Relaxed structures: Fddd TiSi2(111) on P42/mnm SnO2(100)

2 cells of TiSi2(111) on 3 of SnO2(100), with [01-1] along [01-1]; the film is strained by +5.0% and −3.3% in the plane and +0.0% along its normal. The learned potential PET-MAD placed the film on the substrate, for up to three pairs of terminations. DFT then relaxed up to 6 Å on each side of the interface, with the rest of the substrate held and the rest of the film rigid, and the same atoms of each slab alone.

The interface (48 O, 32 Si, 24 Sn and 16 Ti atoms), relaxed in r2SCAN+rVV10:
120
Lattice="3.2048 4.7519 0 -6.4097 4.7519 0 0 0 48" pbc="T T F"
O -0.001 1.725 7.111
O -3.206 6.477 7.111
O -0.001 6.477 7.111
Sn -1.603 2.321 8.146
Sn -4.808 7.073 8.146
Sn -1.603 7.073 8.146
O -3.205 3.425 9.005
O 0 3.425 9.005
O -3.205 8.177 9.005
O -4.809 5.725 9.663
O -1.604 5.725 9.663
O 1.601 5.725 9.663
Sn -0.001 0.005 10.547
Sn -3.206 4.757 10.547
Sn -0.001 4.757 10.547
O -4.809 3.822 11.455
O -1.604 3.822 11.455
O 1.601 3.822 11.455
O 0 1.451 12.006
O -3.205 6.203 12.006
O 0 6.203 12.006
Sn -1.602 2.376 12.919
Sn 1.602 2.376 12.919
Sn -1.602 7.128 12.919
O -3.205 3.299 13.843
O 0 3.3 13.843
O -3.205 8.052 13.843
O -4.807 5.676 14.372
O -1.602 5.676 14.372
O 1.602 5.676 14.372
Sn 0 0 15.295
Sn -3.205 4.752 15.295
Sn 0 4.752 15.295
O -4.807 3.828 16.219
O -1.602 3.828 16.219
O 1.602 3.828 16.219
O 0 1.452 16.748
O -3.205 6.204 16.748
O 0 6.204 16.748
Sn -1.602 2.376 17.671
Sn 1.602 2.376 17.671
Sn -1.602 7.128 17.671
O -3.205 3.299 18.595
O 0 3.3 18.595
O -3.205 8.052 18.595
O -4.807 5.676 19.124
O -1.602 5.676 19.124
O 1.602 5.676 19.124
Sn 0 0 20.047
Sn -3.205 4.752 20.047
Sn 0 4.752 20.047
O -4.808 3.851 20.989
O -1.601 3.855 20.997
O 1.601 3.855 21.003
O 0.005 1.488 21.452
O -3.208 6.234 21.453
O -0.001 6.25 21.45
Sn -1.593 2.363 22.396
Sn -4.804 7.114 22.421
Sn -1.612 7.124 22.397
O -3.207 3.213 23.414
O 0.004 3.2 23.44
O -3.204 7.956 23.426
O -4.81 5.543 23.743
O -1.578 5.561 23.73
O 1.598 5.613 23.782
Sn -3.187 4.75 24.738
Sn 0.017 4.808 24.788
Sn 0.006 0.02 24.851
O -2.455 2.833 26.271
O -1.772 7.446 26.291
O -4.411 7.248 26.369
Si -3.007 6.484 26.775
Si -1.182 2.305 27.119
Si -0.217 4.68 27.845
Ti -0.546 7.256 27.846
Ti 1.104 2.511 28.056
Si -5.043 4.746 28.287
Ti -2.672 5.323 29.029
Ti 2.092 5.343 29.027
Si -1.457 3.111 29.437
Si -3.088 7.801 29.36
Si -0.358 6.02 30.231
Si -5.153 6.057 30.356
Si -3.9 3.747 30.58
Si 0.867 3.787 30.588
Si -1.269 1.787 31.498
Si -2.85 6.546 31.478
Ti -1.508 4.36 31.792
Ti -3.123 9.091 31.787
Ti 1.134 2.401 32.732
Ti -0.468 7.153 32.732
Si -3.908 4.951 33.055
Si 0.9 4.951 33.055
Si -1.288 3.037 33.977
Si -2.89 7.789 33.977
Si -0.051 0.781 34.274
Si -1.653 5.533 34.274
Si -3.841 3.62 35.194
Si 0.967 3.62 35.194
Ti -4.077 6.169 35.52
Ti 0.73 6.169 35.52
Ti -1.447 4.186 36.419
Ti -3.05 8.938 36.419
Si -0.06 2.025 36.733
Si -1.662 6.777 36.733
Si -3.878 4.793 37.694
Si 0.93 4.793 37.694
Si -2.594 2.539 37.993
Si -4.197 7.291 37.993
Si 0.034 0.612 38.704
Si -1.568 5.364 38.704
Ti -0.214 3.147 39.308
Ti -1.817 7.899 39.308
Ti -3.959 5.908 40.111
Ti 0.848 5.908 40.111
Si -2.713 3.627 40.458
Si 2.094 3.628 40.458
Si 0.092 0.874 41.032
Si -1.51 5.626 41.032

The strained slab of Fddd TiSi2(111) alone (32 Si and 16 Ti atoms), relaxed in r2SCAN+rVV10:
48
Lattice="3.2048 4.7519 0 -6.4097 4.7519 0 0 0 26.88" pbc="T T F"
Si -1.449 2.808 6.466
Si -3.052 7.56 6.466
Si -5.079 4.828 7.126
Si -0.271 4.828 7.126
Ti 0.993 2.561 7.411
Ti -0.609 7.313 7.411
Ti -2.736 5.338 8.249
Ti 2.071 5.339 8.249
Si -1.447 3.112 8.802
Si -3.05 7.864 8.802
Si -5.174 5.949 9.554
Si -0.366 5.949 9.554
Si -3.924 3.71 9.859
Si 0.884 3.71 9.859
Si -1.272 1.736 10.809
Si -2.875 6.488 10.809
Ti -1.522 4.307 11.116
Ti -3.125 9.059 11.116
Ti 1.12 2.349 12.046
Ti -0.482 7.101 12.046
Si -3.922 4.899 12.369
Si 0.885 4.899 12.369
Si -1.302 2.985 13.291
Si -2.905 7.737 13.291
Si -0.065 0.73 13.588
Si -1.667 5.481 13.588
Si -3.855 3.568 14.509
Si 0.952 3.568 14.509
Ti -4.091 6.117 14.834
Ti 0.716 6.117 14.834
Ti -1.462 4.134 15.733
Ti -3.064 8.886 15.733
Si -0.074 1.973 16.047
Si -1.676 6.725 16.047
Si -3.892 4.741 17.008
Si 0.915 4.741 17.008
Si -2.609 2.488 17.307
Si -4.211 7.24 17.307
Si 0.02 0.56 18.018
Si -1.582 5.312 18.018
Ti -0.229 3.096 18.623
Ti -1.831 7.848 18.623
Ti -3.973 5.857 19.425
Ti 0.834 5.857 19.425
Si -2.728 3.576 19.772
Si 2.08 3.576 19.772
Si 0.078 0.822 20.346
Si -1.524 5.574 20.346
